Relaxed point defects in Sr3Ag4Ge4 (Immm)

Each is one defect in a periodic cell, named by the atoms that it adds and removes. Nearby atoms may have rearranged, and its site needn't be the most stable one. Unless it was free, the lattice is the bulk crystal's, which may come from another functional.

One interstitial H atom (Ag16Ge16HSr12), relaxed in r2SCAN with the lattice free:
45
Lattice="-8.8973 4.4827 0.0131 6.6559 -2.2369 13.0933 -6.6447 11.2245 -13.0922" pbc="T T T"
Ag -8.88 11.22 -10.593
Sr -6.668 8.976 -9.183
Sr -11.11 13.463 -9.19
Ge -8.899 11.222 -8.002
Ag -8.906 8.974 -6.558
Ag -4.43 8.972 -6.57
Ag -11.128 11.215 -6.534
Ag -6.67 11.239 -6.532
Ge -11.117 8.972 -5.083
Ge -6.689 8.977 -5.136
Ge -11.071 13.469 -5.125
Sr -4.445 6.782 -3.886
Sr -8.891 11.218 -3.87
H -4.457 8.97 -2.577
Ag -2.258 4.488 -2.518
Ag -6.532 8.98 -2.515
Ag -2.362 8.982 -2.519
Ge -2.156 2.267 -1.213
Ge -6.774 6.705 -1.21
Ge -2.144 6.707 -1.213
Ge -6.77 11.247 -1.208
Sr -4.452 4.485 -0.007
Sr -8.863 8.972 -0.018
Sr -4.446 8.978 -0.046
Sr -0.035 8.991 -0.029
Ge -2.234 2.252 1.22
Ge -6.656 6.725 1.221
Ge -2.217 6.731 1.218
Ge -6.644 11.234 1.219
Ag -6.707 4.483 2.51
Ag -2.203 4.492 2.506
Ag -6.672 8.98 2.503
Sr -0.011 2.246 3.899
Sr -4.467 6.739 3.895
Ge 2.195 -0.002 5.086
Ge -2.247 4.488 5.095
Ge 2.204 4.496 5.078
Ag -2.215 2.24 6.538
Ag 2.218 2.249 6.527
Ag -4.475 4.499 6.554
Ag -0.017 4.483 6.561
Ge 0.002 2.247 8.01
Sr 2.207 -0.048 9.201
Sr -2.241 4.493 9.222
Ag 0.003 2.246 10.585

One interstitial N atom (Ag20Ge20NSr15), relaxed in r2SCAN with the lattice free:
56
Lattice="8.9087 4.4952 0 -6.6867 2.2577 -13.0888 -8.9291 18.0212 -26.1776" pbc="T T T"
Ag -13.374 20.283 -36.757
Sr -6.699 22.516 -35.37
Ge -8.928 20.27 -34.174
Ag -6.697 20.27 -32.72
Ag -4.463 22.518 -32.733
Ge -11.151 18.022 -31.269
Ge -6.708 18.017 -31.279
Sr -4.462 20.267 -30.104
Ag -11.074 13.528 -28.696
Ag -6.734 18.028 -28.698
Ge -6.358 15.766 -27.385
Ge -2.192 20.269 -27.409
Sr -8.906 18.018 -26.177
Sr -4.465 18.008 -26.167
Sr -8.919 13.517 -26.133
Ge -6.792 15.758 -24.869
Ge -2.137 15.771 -24.869
Ge -2.294 20.277 -24.948
Ag -6.663 13.491 -23.66
Ag -2.266 18.038 -23.66
Sr -8.917 11.27 -22.282
Sr -4.464 15.764 -22.272
Ge -6.688 13.517 -21.085
Ge -2.245 13.518 -21.094
Ag -2.232 11.259 -19.651
Ag -0.012 13.507 -19.661
Ag -6.696 11.26 -19.642
Ag -4.463 13.519 -19.638
Ag -2.243 15.764 -19.644
Ge -4.453 11.262 -18.195
Ge -0.011 11.256 -18.195
Sr -6.687 9.012 -17.073
Sr -2.244 9.002 -17.037
Sr -2.22 13.516 -17.037
Ag -4.417 6.748 -15.609
Ag -0.077 11.248 -15.608
N 2.222 13.507 -14.561
Ge -4.454 4.506 -14.311
Ge -4.793 9.01 -14.296
Ge -0.05 9.003 -14.321
Sr -2.245 6.758 -13.088
Sr 2.223 11.263 -13.079
Ge -4.454 4.506 -11.859
Ge 0.052 8.995 -11.859
Ag 0 6.754 -10.587
Ag 4.445 11.246 -10.58
Sr -2.225 4.507 -9.174
Sr 2.225 9.001 -9.174
Ge 4.468 6.743 -8.005
Ge 0 6.754 -8.016
Ag 0.009 4.506 -6.553
Ag 2.234 6.753 -6.572
Ag -2.223 2.246 -6.549
Ge 2.244 4.502 -5.101
Sr -0.003 2.251 -3.926
Ag 6.687 4.496 -2.509

One Sr vacancy (Ag20Ge20Sr14), relaxed in r2SCAN:
54
Lattice="-8.9173 4.4959 0 -4.4587 -8.9917 0 -11.1467 20.2313 13.0874" pbc="T T T"
Sr -8.905 -4.493 0.002
Sr -4.471 -4.496 0.006
Sr -4.458 -0.002 0.016
Ge -11.156 -2.245 1.203
Ge -6.729 -2.239 1.244
Ge -11.145 2.242 1.234
Ge -6.693 2.248 1.216
Ge -2.205 2.242 1.236
Ag -6.698 -4.499 2.528
Ag -11.127 -0.01 2.522
Ag -6.701 0.007 2.532
Ag -11.123 4.495 2.527
Ag -6.705 4.499 2.495
Sr -8.918 -2.247 3.923
Sr -13.377 2.252 3.913
Sr -8.915 2.25 3.921
Sr -13.379 6.746 3.925
Sr -8.91 6.75 3.918
Ge -15.598 4.511 5.129
Ge -11.125 4.493 5.128
Ge -6.681 4.497 5.07
Ge -11.161 8.99 5.126
Ge -6.685 8.97 5.116
Ag -11.162 2.233 6.542
Ag -11.145 6.743 6.537
Ag -8.92 8.993 6.55
Ag -11.139 11.249 6.547
Ag -13.364 4.491 6.553
Ag -8.855 4.495 6.584
Ag -15.604 6.807 6.59
Ag -13.431 8.992 6.581
Ag -15.612 11.184 6.585
Ag -13.376 13.485 6.55
Ge -17.85 6.737 7.974
Ge -13.366 6.743 7.98
Ge -17.853 11.244 7.985
Ge -13.371 11.246 7.977
Ge -8.921 11.239 8.01
Sr -11.167 8.988 9.183
Sr -15.609 13.455 9.186
Sr -11.145 13.509 9.182
Sr -15.584 17.979 9.184
Ag -17.856 11.211 10.562
Ag -13.359 11.218 10.555
Ag -17.837 15.737 10.588
Ag -13.388 15.765 10.554
Ag -17.816 20.253 10.56
Ge -13.368 13.49 11.85
Ge -22.197 13.488 11.878
Ge -17.834 13.48 11.871
Ge -17.822 17.987 11.876
Ge -13.462 17.98 11.892
Sr -15.605 11.224 13.041
Sr -20.064 20.244 13.047
